Relaxed structures: Im-3m Ta(110) on Cc BiScO3(010)

12 cells of Ta(110) on 1 of BiScO3(010), with [001] along [100]; the film is strained by +2.5% and −0.4% in the plane and −0.9% along its normal. The learned potential PET-MAD placed the film on the substrate, for up to three pairs of terminations. DFT then relaxed up to 6 Å on each side of the interface, with the rest of the substrate held and the rest of the film rigid, and the same atoms of each slab alone.

The interface (Bi28O84Sc28Ta60), relaxed in r2SCAN+rVV10:
200
Lattice="9.8554 0 0 3.1643 9.5394 0 0 0 44.8" pbc="T T F"
O 7.744 7.409 7.062
O 2.59 7.514 7.112
O 6.696 0.191 7.396
O 5.26 9.184 7.426
O 3.398 2.335 7.858
Bi 4.428 7.354 7.95
Bi 7.872 9.281 7.909
O 6.529 4.521 8.11
Sc 11.245 8.618 8.25
Sc 7.896 6.057 8.437
Sc 1.803 1.287 8.509
Sc 4.739 3.571 8.576
Bi 7.828 2.641 8.653
O 9.546 0.689 8.751
Bi 11.278 4.926 8.774
O 10.018 6.947 8.848
O 9.033 4.473 9.253
O 3.651 4.884 9.588
O 5.853 2.31 9.653
O 1.302 2.957 9.769
O 3.156 7.679 9.842
O 7.553 7.339 10.003
O 2.153 0.262 10.22
O 10.587 9.199 10.268
Bi 9.796 0.09 10.812
O 8.321 2.323 10.816
O 11.109 5.437 10.895
Bi 9.661 7.333 10.96
Sc 9.81 3.663 11.224
Sc 6.537 1.275 11.315
Sc 3.261 6.061 11.261
Sc 6.406 8.463 11.347
Bi 3.117 2.504 11.591
O 4.633 0.48 11.703
Bi 6.526 4.78 11.689
O 5.16 6.797 11.739
O 1.119 2.531 12.528
O 3.684 4.45 12.517
O 8.568 4.82 12.495
O 6.078 2.873 12.572
O 2.702 7.301 12.949
O 7.661 7.643 12.905
O 6.986 0.05 12.982
O 5.266 9.22 12.96
Bi 4.948 0.025 13.836
O 3.53 2.054 13.787
O 6.171 5.288 13.789
Bi 4.718 7.301 13.852
Sc 1.598 1.283 14.195
Sc 4.845 3.665 14.157
Sc 8.108 6.053 14.178
Sc 11.355 8.434 14.215
Bi 8.063 2.531 14.52
Bi 1.602 4.795 14.537
O 9.517 0.518 14.583
O 10.04 6.824 14.586
O 6.047 2.531 15.424
O 8.611 4.45 15.412
O 3.641 4.82 15.39
O 1.151 2.873 15.468
O 7.629 7.301 15.845
O 2.733 7.643 15.801
O 2.059 0.05 15.878
O 10.193 9.22 15.856
Bi 0.02 0.025 16.731
O 8.457 2.054 16.682
O 11.099 5.288 16.685
Bi 9.646 7.301 16.748
Sc 6.526 1.283 17.091
Sc 9.773 3.665 17.053
Sc 3.18 6.053 17.073
Sc 6.427 8.434 17.111
Bi 3.136 2.531 17.416
Bi 6.53 4.795 17.433
O 4.589 0.518 17.479
O 5.112 6.824 17.482
O 1.119 2.531 18.32
O 3.684 4.45 18.308
O 8.568 4.82 18.286
O 6.078 2.873 18.363
O 2.702 7.301 18.74
O 7.661 7.643 18.696
O 6.986 0.05 18.773
O 5.266 9.22 18.751
Bi 4.948 0.025 19.627
O 3.53 2.054 19.578
O 6.171 5.288 19.581
Bi 4.718 7.301 19.644
Sc 4.845 3.665 19.949
Sc 1.598 1.283 19.986
Sc 8.108 6.053 19.969
Sc 11.355 8.434 20.007
Bi 8.063 2.531 20.312
Bi 1.602 4.795 20.328
O 9.517 0.518 20.375
O 10.04 6.824 20.377
O 6.047 2.531 21.215
O 8.611 4.45 21.204
O 3.641 4.82 21.182
O 1.151 2.873 21.259
O 7.608 7.292 21.639
O 2.708 7.646 21.573
O 10.195 9.225 21.638
O 2.075 0.073 21.688
Bi 0.014 0.033 22.512
O 8.463 2.05 22.459
O 11.085 5.278 22.457
Bi 9.646 7.297 22.514
Sc 6.553 1.26 22.927
Sc 9.78 3.649 22.893
Sc 3.133 6.094 22.892
Sc 6.431 8.433 22.88
Bi 3.22 2.578 23.03
Bi 6.456 4.76 23.065
O 4.61 0.463 23.204
O 5.028 6.969 23.235
O 1.251 2.362 23.914
O 8.432 4.873 23.926
O 3.708 4.494 24.036
O 6.022 2.89 24.085
O 2.621 7.491 24.48
O 10.088 9.375 24.528
O 7.618 7.594 24.581
O 5.478 9.248 24.77
O 3.638 2.079 25.159
O 6.069 5.358 25.168
Bi 4.803 0.037 25.402
Bi 4.774 7.288 25.457
Sc 4.828 3.714 25.607
Sc 8.007 5.918 25.649
Sc 1.773 1.466 25.695
Sc 11.122 8.174 25.677
Bi 10.8 4.971 26.174
Bi 8.735 2.085 26.262
O 4.168 4.969 27.322
O 8.858 7.421 27.254
O 1.064 0.153 27.375
O 5.533 2.639 27.375
O 7.29 5.064 27.437
O 2.477 2.472 27.462
Ta 10.543 6.707 28.521
Ta 12.274 9.052 28.538
Ta 7.209 1.782 28.602
Ta 8.88 4.198 28.554
Ta 2.48 4.303 28.553
Ta 5.714 4.296 28.643
Ta 4.035 6.649 28.634
Ta 4.063 1.783 28.682
Ta 0.831 1.908 28.651
Ta 7.333 6.745 28.653
Ta 5.594 8.957 28.682
Ta 8.87 9.014 28.657
Ta 10.601 4.162 30.837
Ta 2.36 6.555 30.849
Ta 2.408 1.771 30.942
Ta 5.718 1.781 30.93
Ta 8.97 1.786 30.883
Ta 4.023 4.171 30.913
Ta 7.355 4.174 30.922
Ta 5.648 6.552 30.901
Ta 8.955 6.561 30.892
Ta 3.951 8.938 30.907
Ta 7.27 8.933 30.939
Ta 10.568 8.949 30.857
Ta 0.784 1.741 33.183
Ta 4.069 1.741 33.183
Ta 7.355 1.741 33.183
Ta 2.397 4.126 33.183
Ta 5.682 4.126 33.183
Ta 8.967 4.126 33.183
Ta 4.009 6.511 33.183
Ta 7.294 6.511 33.183
Ta 10.579 6.511 33.183
Ta 5.622 8.896 33.183
Ta 8.907 8.896 33.183
Ta 12.192 8.896 33.183
Ta 2.426 1.743 35.528
Ta 5.712 1.743 35.528
Ta 8.997 1.743 35.528
Ta 4.039 4.128 35.528
Ta 7.324 4.128 35.528
Ta 10.609 4.128 35.528
Ta 2.366 6.513 35.528
Ta 5.651 6.513 35.528
Ta 8.936 6.513 35.528
Ta 3.978 8.898 35.528
Ta 7.263 8.898 35.528
Ta 10.549 8.898 35.528
Ta 0.781 1.741 37.711
Ta 4.066 1.741 37.711
Ta 7.351 1.741 37.711
Ta 2.393 4.126 37.711
Ta 5.679 4.126 37.711
Ta 8.964 4.126 37.711
Ta 4.006 6.511 37.711
Ta 7.291 6.511 37.711
Ta 10.576 6.511 37.711
Ta 5.618 8.896 37.711
Ta 8.903 8.896 37.711
Ta 12.188 8.896 37.711

The strained slab of Im-3m Ta(110) alone (Ta60), relaxed in r2SCAN+rVV10:
60
Lattice="9.8554 0 0 3.1643 9.5394 0 0 0 22.4" pbc="T T F"
Ta 0.714 1.827 6.688
Ta 3.999 1.827 6.688
Ta 7.283 1.827 6.688
Ta 2.326 4.212 6.688
Ta 5.611 4.212 6.688
Ta 8.896 4.211 6.688
Ta 3.938 6.596 6.688
Ta 7.224 6.596 6.688
Ta 10.508 6.597 6.688
Ta 5.55 8.982 6.688
Ta 8.835 8.982 6.688
Ta 12.121 8.982 6.688
Ta 2.356 1.827 8.901
Ta 5.641 1.827 8.901
Ta 8.926 1.827 8.901
Ta 3.968 4.212 8.901
Ta 7.253 4.212 8.901
Ta 10.539 4.212 8.901
Ta 2.296 6.597 8.901
Ta 5.581 6.597 8.901
Ta 8.866 6.597 8.902
Ta 3.908 8.982 8.902
Ta 7.193 8.982 8.901
Ta 10.478 8.982 8.901
Ta 0.713 1.827 11.201
Ta 3.998 1.827 11.201
Ta 7.284 1.827 11.201
Ta 2.326 4.212 11.201
Ta 5.611 4.212 11.201
Ta 8.896 4.212 11.201
Ta 3.938 6.597 11.201
Ta 7.223 6.597 11.201
Ta 10.508 6.597 11.201
Ta 5.55 8.982 11.201
Ta 8.835 8.982 11.201
Ta 12.121 8.982 11.201
Ta 2.355 1.829 13.546
Ta 5.64 1.829 13.546
Ta 8.925 1.829 13.546
Ta 3.968 4.214 13.546
Ta 7.253 4.214 13.546
Ta 10.538 4.214 13.546
Ta 2.295 6.599 13.546
Ta 5.58 6.599 13.546
Ta 8.865 6.599 13.546
Ta 3.907 8.984 13.546
Ta 7.192 8.984 13.546
Ta 10.477 8.984 13.546
Ta 0.71 1.827 15.73
Ta 3.995 1.827 15.73
Ta 7.28 1.827 15.73
Ta 2.322 4.212 15.73
Ta 5.607 4.212 15.73
Ta 8.893 4.212 15.73
Ta 3.935 6.597 15.73
Ta 7.22 6.597 15.73
Ta 10.505 6.597 15.73
Ta 5.547 8.982 15.73
Ta 8.832 8.982 15.73
Ta 12.117 8.982 15.73
